Relaxed structures: Fddd TiGe2(010) on P63/mmc Hf2S(0001)

4 cells of TiGe2(010) on 9 of Hf2S(0001), with [10-1] along [11-20]; the film is strained by +0.7% and +0.1% in the plane and +0.1% along its normal. The learned potential PET-MAD placed the film on the substrate, for up to three pairs of terminations. DFT then relaxed up to 6 Å on each side of the interface, with the rest of the substrate held and the rest of the film rigid, and the same atoms of each slab alone.

The interface (48 Ge, 36 Hf, 18 S and 24 Ti atoms), relaxed in r2SCAN+rVV10:
126
Lattice="10.0973 0 0 -5.0486 8.7445 0 0 0 38.4" pbc="T T F"
S 1.681 2.911 7.425
S 5.047 2.911 7.425
S 8.412 2.911 7.425
S -0.002 5.826 7.425
S 3.364 5.826 7.425
S 6.73 5.826 7.425
S -1.685 8.741 7.425
S 1.681 8.741 7.425
S 5.047 8.741 7.425
Hf 0.001 1.94 8.959
Hf 3.367 1.94 8.959
Hf 6.732 1.94 8.959
Hf -1.682 4.855 8.959
Hf 1.684 4.855 8.959
Hf 5.049 4.855 8.959
Hf -3.365 7.77 8.959
Hf 0.001 7.77 8.959
Hf 3.367 7.77 8.959
Hf 1.683 0.971 11.369
Hf 5.048 0.971 11.369
Hf 8.414 0.971 11.369
Hf 0 3.886 11.369
Hf 3.366 3.886 11.369
Hf 6.731 3.886 11.369
Hf -1.683 6.801 11.369
Hf 1.683 6.801 11.369
Hf 5.048 6.801 11.369
S 3.367 0.008 13.098
S 1.688 2.917 13.142
S 5.014 2.913 13.131
S 8.408 2.923 13.106
S -3.368 5.849 13.111
S -0.012 5.82 13.126
S 1.659 8.72 13.113
S 5.051 8.724 13.12
S 3.365 5.827 13.157
Hf 8.388 0.965 14.796
Hf 6.679 3.912 14.816
Hf 1.695 0.924 14.865
Hf 5.037 0.947 14.883
Hf -0.003 3.861 14.871
Hf 3.346 3.91 14.945
Hf 1.621 6.754 14.899
Hf 5.112 6.78 14.923
Hf -1.685 6.873 14.875
Hf -1.779 4.949 17.095
Hf 3.348 7.721 17.114
Hf 0.013 1.744 17.153
Hf 6.71 2.059 17.151
Hf 3.345 1.913 17.28
Hf 1.63 4.899 17.411
Hf 5.009 4.852 17.412
Hf -3.353 7.77 17.427
Hf 0.019 7.786 17.383
Ge 7.108 0.275 19.016
Ge -0.492 3.577 18.95
Ge 9.695 0.062 19.32
Ge 7.017 3.805 19.314
Ge 3.499 0.135 19.41
Ge 3.145 3.717 19.398
Ti -1.732 6.07 19.833
Ti 1.34 1.903 19.947
Ti 5.275 1.975 19.948
Ti 3.296 6.51 19.853
Ge 5.825 6.312 20.197
Ge 0.776 6.286 20.342
Ge -0.417 4.108 21.329
Ge 4.614 4.296 21.285
Ge -3.054 8.307 21.277
Ge 1.974 8.428 21.356
Ti 7.081 4.113 21.95
Ti 2.082 4.184 21.926
Ti -0.526 8.39 21.939
Ti 4.581 8.46 21.955
Ge 0.8 1.925 22.586
Ge 5.812 1.903 22.576
Ge -1.762 6.246 22.631
Ge 3.316 6.326 22.653
Ge 3.304 1.913 23.239
Ge 8.352 1.913 23.241
Ge 0.772 6.283 23.388
Ge 5.83 6.284 23.418
Ti -0.486 4.076 24.03
Ti 4.544 4.095 24.009
Ti -2.992 8.477 24.007
Ti 2.035 8.496 24.03
Ge 2.038 4.099 24.774
Ge 7.087 4.099 24.774
Ge -0.486 8.472 24.774
Ge 4.562 8.472 24.774
Ge 0.776 1.911 25.51
Ge 5.824 1.911 25.51
Ge -1.749 6.284 25.51
Ge 3.3 6.284 25.51
Ti 3.301 1.912 26.239
Ti 8.35 1.912 26.239
Ti 0.777 6.284 26.239
Ti 5.825 6.284 26.239
Ge -0.488 4.098 26.96
Ge 4.56 4.098 26.96
Ge -3.013 8.471 26.96
Ge 2.036 8.471 26.96
Ge 2.035 4.096 27.599
Ge 7.084 4.096 27.599
Ge -0.489 8.468 27.599
Ge 4.559 8.468 27.599
Ti 0.774 1.91 28.276
Ti 5.823 1.91 28.276
Ti -1.75 6.283 28.276
Ti 3.298 6.283 28.276
Ge 3.301 1.907 29.216
Ge 8.35 1.907 29.216
Ge 0.777 6.279 29.216
Ge 5.826 6.279 29.216
Ge -0.483 4.091 29.841
Ge 4.566 4.091 29.841
Ge -3.007 8.464 29.841
Ge 2.042 8.464 29.841
Ti 2.043 4.097 30.316
Ti 7.092 4.097 30.316
Ti -0.481 8.469 30.316
Ti 4.568 8.469 30.316
Ge 0.79 1.903 31.031
Ge 5.838 1.903 31.031
Ge -1.734 6.275 31.031
Ge 3.314 6.275 31.031

The strained slab of Fddd TiGe2(010) alone (48 Ge and 24 Ti atoms), relaxed in r2SCAN+rVV10:
72
Lattice="10.0973 0 0 -5.0486 8.7445 0 0 0 25.6" pbc="T T F"
Ge 1.83 4.097 6.858
Ge 6.875 4.098 6.857
Ge -0.697 8.47 6.858
Ge 4.352 8.471 6.858
Ti 0.681 1.865 7.592
Ti 5.73 1.864 7.592
Ti -1.843 6.236 7.592
Ti 3.206 6.237 7.592
Ge 3.208 1.958 8.032
Ge 8.256 1.958 8.032
Ge 0.683 6.33 8.031
Ge 5.732 6.33 8.031
Ge -0.525 4.1 8.702
Ge 4.524 4.1 8.7
Ge -3.049 8.472 8.701
Ge 2 8.472 8.701
Ti 1.985 4.079 9.643
Ti 7.034 4.079 9.643
Ti -0.539 8.451 9.643
Ti 4.51 8.452 9.643
Ge 0.709 1.9 10.321
Ge 5.758 1.9 10.321
Ge -1.815 6.272 10.321
Ge 3.233 6.272 10.32
Ge 3.241 1.904 10.979
Ge 8.29 1.904 10.978
Ge 0.716 6.276 10.978
Ge 5.765 6.276 10.979
Ti -0.54 4.089 11.626
Ti 4.508 4.089 11.626
Ti -3.065 8.462 11.626
Ti 1.984 8.462 11.626
Ge 1.983 4.091 12.435
Ge 7.031 4.091 12.435
Ge -0.542 8.463 12.435
Ge 4.507 8.463 12.435
Ge 0.72 1.903 13.172
Ge 5.769 1.903 13.172
Ge -1.804 6.275 13.172
Ge 3.245 6.275 13.172
Ti 3.246 1.904 13.901
Ti 8.294 1.904 13.901
Ti 0.721 6.276 13.901
Ti 5.77 6.276 13.901
Ge -0.544 4.09 14.621
Ge 4.505 4.09 14.621
Ge -3.068 8.462 14.621
Ge 1.98 8.462 14.621
Ge 1.979 4.088 15.261
Ge 7.028 4.088 15.261
Ge -0.545 8.46 15.261
Ge 4.504 8.46 15.261
Ti 0.719 1.902 15.937
Ti 5.767 1.902 15.937
Ti -1.806 6.274 15.937
Ti 3.243 6.274 15.937
Ge 3.246 1.899 16.877
Ge 8.295 1.899 16.877
Ge 0.722 6.271 16.877
Ge 5.77 6.271 16.877
Ge -0.538 4.083 17.503
Ge 4.51 4.083 17.503
Ge -3.063 8.455 17.503
Ge 1.986 8.455 17.503
Ti 1.988 4.089 17.978
Ti 7.036 4.089 17.978
Ti -0.537 8.461 17.978
Ti 4.512 8.461 17.978
Ge 0.734 1.895 18.692
Ge 5.783 1.895 18.692
Ge -1.79 6.267 18.692
Ge 3.259 6.267 18.692
